Relaxed structures: Mg4P2Se

One point defect at a time was put into Mg4P2Se: Mg vacancy (next to 2 P and 2 Se); P vacancy; Se interstitial. The perfect cell has 28 atoms. Its lattice was held, and the atoms relaxed.

Mg4P2Se (P4/mmm), relaxed in PBE (VASP):
{"group": "P4/mmm", "cell": {"a": 5.372, "c": 5.267}, "sites": [["Mg", "1b", 0, 0, 0.5], ["Mg", "1d", 0.5, 0.5, 0.5], ["Mg", "2f", 0, 0.5, 0], ["P", "2e", 0, 0.5, 0.5], ["Se", "1c", 0.5, 0.5, 0]]}

A neutral Mg vacancy (next to 2 P and 2 Se) in Mg4P2Se (P4/mmm), 28-atom cell, relaxed in PBE (VASP):
{"group": "Immm", "cell": {"a": 10.534, "b": 10.743, "c": 10.743}, "sites": [["Mg", "2a", 0, 0, 0], ["Mg", "2b", 0, 0.5, 0.5], ["Mg", "2c", 0, 0, 0.5], ["Mg", "8l", 0, 0.2532, 0.2513], ["Mg", "8m", 0.2481, 0.5, 0.2453], ["Mg", "8n", 0.2444, 0.2461, 0.5], ["P", "4e", 0.2472, 0, 0], ["P", "4f", 0.2357, 0, 0.5], ["P", "8k", 0.25, 0.25, 0.25], ["Se", "4i", 0, 0, 0.2416], ["Se", "4j", 0, 0.5, 0.2572]]}

A neutral P vacancy in Mg4P2Se (P4/mmm), 28-atom cell, relaxed in PBE (VASP):
{"group": "Immm", "cell": {"a": 10.534, "b": 10.743, "c": 10.743}, "sites": [["Mg", "4e", 0.2491, 0, 0], ["Mg", "4f", 0.2285, 0.5, 0], ["Mg", "4g", 0, 0.247, 0], ["Mg", "4h", 0, 0.2717, 0.5], ["Mg", "4i", 0, 0, 0.2309], ["Mg", "4j", 0, 0.5, 0.2524], ["Mg", "8k", 0.25, 0.25, 0.25], ["P", "2a", 0, 0, 0], ["P", "2b", 0, 0.5, 0.5], ["P", "2d", 0, 0.5, 0], ["P", "8l", 0, 0.2397, 0.2633], ["Se", "8m", 0.2467, 0, 0.2614]]}

A neutral Se interstitial in Mg4P2Se (P4/mmm), 28-atom cell, relaxed in PBE (VASP):
{"group": "I4/mmm", "cell": {"a": 10.743, "c": 10.534}, "sites": [["Mg", "4d", 0, 0.5, 0.25], ["Mg", "4e", 0, 0, 0.2501], ["Mg", "8f", 0.25, 0.25, 0.25], ["Mg", "8i", 0, 0.2424, 0], ["Mg", "8j", 0, 0.255, 0.5], ["P", "16n", 0, 0.2552, 0.2572], ["Se", "2a", 0, 0, 0], ["Se", "8h", 0.2496, 0.2496, 0.5]]}
